Relaxed point defects in LaTaO4 (P21/c)

Each is one defect in a periodic cell, named by the atoms that it adds and removes. Nearby atoms may have rearranged, and its site needn't be the most stable one. Unless it was free, the lattice is the bulk crystal's, which may come from another functional.

One O vacancy (La8O31Ta8, charge +2), loosely relaxed in r2SCAN:
47
Lattice="7.6702 -5.5761 0.0013 -7.6702 -5.5761 -0.0013 1.5504 -5.5761 -7.6648" pbc="T T T"
O 2.819 -10.131 -7.271
O -4.84 -10.312 -7.154
La 3.992 -7.024 -7.04
La 4.134 -12.407 -6.918
O -1.312 -13.877 -6.644
O -1.227 -8.269 -6.583
O 6.06 -11.213 -6.365
O -1.806 -11.266 -6.224
Ta -0.007 -6.842 -6.152
O 1.614 -13.358 -6.054
Ta -0.226 -12.388 -6.138
O 1.656 -7.864 -6.057
O 0.654 -10.625 -5.509
Ta -5.443 -9.428 -5.488
O 0.731 -5.086 -5.479
Ta 2.359 -9.664 -5.358
O -3.668 -8.693 -5.191
O 3.934 -8.398 -5.06
O 3.559 -11.093 -4.899
La 5.927 -9.629 -4.564
La -1.493 -9.536 -4.503
O -0.425 -13.038 -4.251
O -0.381 -7.359 -4.201
O 2.141 -3.931 -3.513
O 1.955 -9.328 -3.409
La -4.336 -7.086 -3.089
La 3.231 -7.145 -3.016
O -2.079 -11.236 -2.876
O -2.032 -5.618 -2.759
O -2.367 -8.263 -2.573
O 5.237 -8.278 -2.509
Ta -0.831 -7.021 -2.267
Ta 6.821 -7.049 -2.33
O 0.816 -11.593 -2.219
O 0.875 -6.083 -2.141
O -0.004 -3.239 -1.72
Ta 1.592 -4.311 -1.559
Ta 1.56 -9.879 -1.505
O -0.071 -8.821 -1.524
O -4.505 -5.532 -1.274
O 3.21 -5.536 -1.259
O 2.808 -8.451 -1.053
O 2.846 -2.875 -1.148
La 5.157 -4.309 -0.774
La -2.578 -4.27 -0.724
O -1.306 -6.47 -0.365
O 6.447 -6.503 -0.429

One O vacancy (La8O31Ta8), relaxed in r2SCAN:
47
Lattice="7.6702 -5.5761 0.0013 -7.6702 -5.5761 -0.0013 1.5504 -5.5761 -7.6648" pbc="T T T"
O -4.924 -10.198 -7.272
O 2.758 -10.262 -7.247
La 4.067 -12.46 -6.891
La -3.677 -12.37 -6.94
O -1.185 -13.913 -6.624
O -1.262 -8.307 -6.629
O 6.054 -11.234 -6.37
O -1.68 -11.272 -6.335
Ta -0.029 -12.453 -6.156
Ta -0.041 -6.895 -6.151
O 1.671 -13.419 -6.144
O 1.607 -7.944 -6.116
O 0.687 -10.675 -5.448
O 0.749 -5.174 -5.417
Ta 2.354 -9.655 -5.311
Ta -5.365 -9.625 -5.305
O -3.699 -8.482 -5.096
O 3.944 -8.392 -5.126
O 3.576 -11.073 -4.863
La -1.691 -9.61 -4.573
La 5.915 -9.615 -4.596
O -0.39 -13.044 -4.24
O -0.441 -7.424 -4.248
O 1.976 -9.248 -3.44
O 2.106 -3.852 -3.405
La -4.383 -7.09 -3.069
La 3.255 -7.062 -3.069
O -2.046 -11.23 -2.843
O -2.021 -5.618 -2.814
O -2.427 -8.257 -2.529
O 5.24 -8.265 -2.547
Ta 6.848 -7.063 -2.333
Ta -0.826 -7.04 -2.309
O 0.835 -11.591 -2.223
O 0.86 -6.061 -2.197
O -0.055 -3.26 -1.671
O -0.097 -8.823 -1.65
Ta 1.565 -9.841 -1.481
Ta 1.587 -4.299 -1.446
O -4.483 -5.48 -1.298
O 3.205 -5.502 -1.257
O 2.786 -8.407 -1.066
O 2.762 -2.837 -1.03
La -2.523 -4.299 -0.758
La 5.177 -4.312 -0.754
O -1.259 -6.465 -0.429
O 6.448 -6.507 -0.426

One O vacancy (La8O31Ta8, charge +1, atomic moments summing to 0.5 μB), loosely relaxed in r2SCAN:
47
Lattice="7.6702 -5.5761 0.0013 -7.6702 -5.5761 -0.0013 1.5504 -5.5761 -7.6648" pbc="T T T"
O 2.779 -10.214 -7.261
O -4.88 -10.249 -7.234
La -3.685 -12.46 -6.966
La 4.089 -12.436 -6.908
O -1.249 -13.893 -6.63
O -1.238 -8.295 -6.61
O 6.051 -11.233 -6.367
O -1.721 -11.27 -6.29
O 1.646 -13.429 -6.081
Ta -0.119 -12.429 -6.134
O 1.631 -7.908 -6.091
Ta -0.028 -6.877 -6.143
O 0.671 -10.656 -5.465
Ta -5.389 -9.561 -5.396
O 0.73 -5.127 -5.445
Ta 2.36 -9.667 -5.345
O -3.674 -8.566 -5.142
O 3.943 -8.414 -5.101
O 3.564 -11.092 -4.879
La 5.925 -9.627 -4.577
La -1.598 -9.574 -4.538
O -0.41 -13.041 -4.242
O -0.412 -7.404 -4.225
O 2.099 -3.854 -3.453
O 1.971 -9.283 -3.429
La -4.365 -7.098 -3.082
La 3.244 -7.08 -3.075
O -2.059 -11.226 -2.853
O -2.026 -5.621 -2.784
O -2.396 -8.261 -2.549
O 5.235 -8.266 -2.534
Ta 6.832 -7.05 -2.319
Ta -0.827 -7.03 -2.277
O 0.828 -11.592 -2.226
O 0.866 -6.061 -2.187
O -0.045 -3.25 -1.681
O -0.08 -8.819 -1.588
Ta 1.57 -9.853 -1.511
Ta 1.585 -4.293 -1.504
O -4.491 -5.502 -1.289
O 3.201 -5.51 -1.265
O 2.803 -8.42 -1.076
O 2.791 -2.843 -1.069
La 5.163 -4.311 -0.759
La -2.542 -4.288 -0.744
O -1.263 -6.473 -0.391
O 6.447 -6.501 -0.425
